Relaxed surfaces of SbScTi (Cmcm)

Miller indices refer to the conventional cell with roughly a = 4.1 Å, b = 31.1 Å, c = 4.1 Å. A slab's termination, or an adsorbate's site, needn't be the most stable one. Unless it was free, the lattice is the bulk crystal's, which may come from another functional.

A (010) slab (4 Sb, 4 Sc and 4 Ti atoms), relaxed in r2SCAN+rVV10:
12
Lattice="4.0804 0 0 0 4.0879 0 0 0 27.7921" pbc="T T F"
Sb 0 3.066 7.302
Sc 2.04 1.022 7.77
Sc 0 3.066 10.189
Sb 2.04 1.022 10.764
Ti 0 1.022 12.897
Ti 2.04 3.066 12.915
Ti 2.04 1.022 14.877
Ti 0 3.066 14.895
Sb 2.04 3.066 17.029
Sc 0 1.022 17.603
Sc 2.04 3.066 20.022
Sb 0 1.022 20.49

A (111) slab (16 Sb, 16 Sc and 16 Ti atoms), relaxed in r2SCAN+rVV10:
48
Lattice="5.7758 0 0 1.4413 15.6941 0 0 0 25.1494" pbc="T T F"
Ti 5.028 15.206 7.663
Sb 3.642 3.113 7.757
Ti 2.302 15.109 7.771
Sb 0.737 6.489 7.878
Sc 0.757 3.64 7.991
Sb 3.611 9.383 8.082
Sc 3.626 6.417 8.282
Sc 6.498 9.379 8.495
Sb 6.481 12.714 8.453
Sc 3.597 12.205 8.589
Ti 5.1 1.068 9.229
Ti 2.19 1.124 9.312
Ti 5.012 14.636 10.348
Ti 2.116 14.619 10.398
Sb 0.725 3.129 10.837
Sc 3.618 3.586 10.754
Sc 0.726 6.171 10.901
Sb 3.614 6.357 11.105
Sc 3.607 9.262 11.121
Sb 6.496 9.058 11.293
Sc 6.485 11.86 11.359
Sb 3.6 12.312 11.504
Ti 2.164 0.798 12.049
Ti 5.041 0.826 12.002
Ti 2.187 14.336 13.147
Ti 5.063 14.364 13.1
Sb 3.627 2.851 13.645
Sc 0.743 3.302 13.791
Sb 0.731 6.105 13.856
Sc 3.62 5.901 14.028
Sb 3.614 8.805 14.045
Sc 6.502 8.991 14.248
Sb 6.503 12.034 14.313
Sc 3.61 11.577 14.396
Ti 2.216 0.527 14.802
Ti 5.112 0.544 14.752
Ti 5.038 14.038 15.837
Ti 2.128 14.095 15.92
Sc 3.631 2.958 16.56
Sb 0.747 2.449 16.696
Sc 0.729 5.784 16.654
Sc 3.602 8.746 16.868
Sb 3.617 5.78 17.067
Sc 6.47 11.523 17.159
Sb 6.491 8.674 17.271
Ti 4.925 0.053 17.379
Sb 3.585 12.05 17.393
Ti 3.641 15.651 17.487

A (131) slab (16 Sb, 16 Sc and 16 Ti atoms), relaxed in r2SCAN+rVV10:
48
Lattice="5.7758 0 0 -1.4519 16.2168 0 0 0 25.7416" pbc="T T F"
Sb 0.709 5.826 7.385
Sc 3.598 6.305 7.755
Sb 3.6 9.078 8.084
Sc 0.712 8.84 8.444
Ti 2.221 3.527 8.473
Ti 4.984 3.524 8.494
Sb 0.714 11.785 8.751
Sc 3.602 11.782 9.174
Ti 0.761 1.296 9.33
Ti 3.552 1.264 9.326
Sc 0.715 14.443 9.742
Sb 3.602 14.963 9.666
Sb 3.602 5.188 10.407
Sc 0.715 5.614 10.382
Sc 3.6 8.174 10.988
Ti 5.03 2.734 11.175
Ti 2.187 2.759 11.209
Sb 0.712 8.299 11.215
Sc 0.713 11.155 11.726
Ti 0.728 0.413 11.868
Ti 3.612 0.385 11.886
Sb 3.601 10.938 11.864
Sc 3.596 13.681 12.395
Sb 0.71 14.107 12.615
Sb 0.71 4.424 13.127
Sc 3.6 4.85 13.347
Ti 2.144 1.901 13.874
Ti 5.036 1.929 13.855
Sb 3.595 7.593 13.877
Sc 0.707 7.376 14.015
Sb 0.708 10.232 14.526
Ti -0.767 15.772 14.533
Ti 2.166 15.797 14.567
Sc 3.596 10.357 14.754
Sb 3.594 13.343 15.335
Sc 0.705 12.917 15.359
Sc 0.705 4.088 16
Sb 3.594 3.568 16.076
Ti 2.111 1.018 16.411
Ti 5.095 1.051 16.415
Sc 3.594 6.749 16.567
Sb 0.706 6.746 16.991
Ti 2.212 15.008 17.248
Sc 0.708 9.692 17.297
Ti -0.801 15.004 17.269
Sb 3.596 9.453 17.658
Sc 3.598 12.226 17.986
Sb 0.711 12.705 18.357
